Relaxed structures: Fm-3m CoSi2(111) on I4/mmm Bi2O2Se(101)

4 cells of CoSi2(111) on 2 of Bi2O2Se(101), with [10-1] along [010]; the film is strained by +3.5% and −1.4% in the plane and −0.4% along its normal. The learned potential PET-MAD placed the film on the substrate, for up to three pairs of terminations. DFT then relaxed up to 6 Å on each side of the interface, with the rest of the substrate held and the rest of the film rigid, and the same atoms of each slab alone.

The interface (24 Bi, 16 Co, 24 O, 12 Se and 32 Si atoms), relaxed in r2SCAN+rVV10:
108
Lattice="3.8845 0 0 0 12.8263 0 0 0 48" pbc="T T F"
Bi 3.869 1.358 7.187
Bi 1.927 7.771 7.187
O 1.941 2.593 7.364
O 3.883 9.007 7.364
Se 0.006 5.836 8.288
Se 1.948 12.25 8.288
O 3.884 2.232 9.167
O 1.942 8.645 9.167
Bi 1.94 3.426 9.376
Bi 3.882 9.839 9.376
Bi 3.884 0.46 10.762
Bi 1.941 6.873 10.762
O 1.942 1.754 11.047
O 0 8.167 11.047
Se 0 4.706 11.968
Se 1.942 11.119 11.968
O 0 1.205 12.893
O 1.942 7.618 12.893
Bi 1.942 2.407 13.275
Bi 0 8.82 13.275
Bi 1.942 5.828 14.362
Bi 0 12.241 14.362
O 1.942 0.617 14.744
O 0 7.03 14.744
Se 0 3.529 15.67
Se 1.942 9.942 15.67
O 0 0.029 16.595
O 1.942 6.442 16.595
Bi 1.942 1.231 16.977
Bi 0 7.644 16.977
Bi 1.942 4.652 18.064
Bi 0 11.065 18.064
O 0 5.854 18.446
O 1.942 12.267 18.446
Se 0 2.353 19.372
Se 1.942 8.766 19.372
O 1.942 5.265 20.297
O 0 11.678 20.297
Bi 1.942 0.054 20.679
Bi 0 6.467 20.679
Bi 1.942 3.475 21.767
Bi 0 9.888 21.767
O 0 4.677 22.148
O 1.942 11.09 22.148
Se 1.938 7.526 23.032
Se 3.782 1.301 23.177
O 1.966 4.097 23.989
O 3.871 10.517 23.986
Bi 0.063 5.358 24.337
Bi 1.942 11.713 24.365
Bi 2.175 2.358 25.442
Bi 3.883 8.829 25.671
O 1.937 9.989 25.809
O 0.025 3.57 25.97
Se 3.834 0.064 26.696
Se 1.936 6.487 26.776
O 3.879 9.691 27.629
Bi 2.006 10.907 27.917
Bi 0.011 4.762 28.06
O 1.941 3.476 28.665
Si 1.935 3.418 30.333
Si 3.873 0.24 30.506
Si 3.869 6.691 30.538
Si 1.922 9.855 30.596
Co 1.93 1.281 31.115
Co 3.877 4.525 31.067
Co 1.926 7.711 31.129
Co 3.863 10.928 31.138
Si 3.873 2.374 31.744
Si 1.933 5.527 31.796
Si 3.868 8.77 31.853
Si 1.922 11.971 31.857
Si 1.929 1.354 33.384
Si 3.873 4.546 33.358
Si 1.93 7.75 33.401
Si 3.87 10.962 33.411
Co 3.871 2.392 34.075
Co 1.931 5.582 34.098
Co 3.873 8.791 34.125
Co 1.928 12.014 34.125
Si 3.871 0.241 34.842
Si 1.93 3.422 34.844
Si 3.874 6.614 34.841
Si 1.93 9.838 34.847
Si 3.872 2.428 36.4
Si 1.93 5.634 36.4
Si 3.872 8.841 36.4
Si 1.93 12.048 36.4
Co 3.87 0.256 37.149
Co 1.928 3.462 37.149
Co 3.87 6.669 37.149
Co 1.928 9.876 37.149
Si 1.93 1.301 37.909
Si 3.872 4.507 37.909
Si 1.93 7.714 37.909
Si 3.872 10.92 37.909
Si 3.866 0.269 39.447
Si 1.924 3.476 39.447
Si 3.866 6.682 39.447
Si 1.924 9.889 39.447
Co 1.923 1.315 40.2
Co 3.865 4.522 40.2
Co 1.923 7.728 40.2
Co 3.865 10.935 40.2
Si 3.865 2.366 40.809
Si 1.923 5.573 40.809
Si 3.865 8.779 40.809
Si 1.923 11.986 40.809

The strained slab of Fm-3m CoSi2(111) alone (16 Co and 32 Si atoms), relaxed in r2SCAN+rVV10:
48
Lattice="3.8845 0 0 0 12.8263 0 0 0 24" pbc="T T F"
Si 3.872 0.273 6.838
Si 1.93 3.48 6.838
Si 3.872 6.686 6.838
Si 1.93 9.893 6.838
Co 1.93 1.317 7.453
Co 3.872 4.524 7.453
Co 1.93 7.73 7.453
Co 3.872 10.937 7.453
Si 3.872 2.367 8.191
Si 1.93 5.573 8.191
Si 3.872 8.78 8.191
Si 1.93 11.987 8.191
Si 1.931 1.35 9.736
Si 3.873 4.557 9.736
Si 1.931 7.763 9.736
Si 3.873 10.97 9.736
Co 3.873 2.394 10.482
Co 1.931 5.601 10.482
Co 3.873 8.807 10.482
Co 1.931 12.014 10.482
Si 3.873 0.222 11.211
Si 1.931 3.428 11.211
Si 3.873 6.635 11.211
Si 1.931 9.841 11.211
Si 3.874 2.38 12.773
Si 1.932 5.587 12.773
Si 3.874 8.793 12.773
Si 1.932 12 12.773
Co 3.873 0.208 13.521
Co 1.93 3.415 13.521
Co 3.873 6.621 13.521
Co 1.93 9.828 13.521
Si 1.932 1.253 14.281
Si 3.875 4.46 14.281
Si 1.932 7.666 14.281
Si 3.875 10.873 14.281
Si 3.869 0.221 15.82
Si 1.926 3.428 15.82
Si 3.869 6.635 15.82
Si 1.926 9.841 15.82
Co 1.925 1.267 16.573
Co 3.868 4.474 16.573
Co 1.925 7.68 16.573
Co 3.868 10.887 16.573
Si 3.868 2.318 17.182
Si 1.925 5.525 17.182
Si 3.868 8.732 17.182
Si 1.925 11.938 17.182
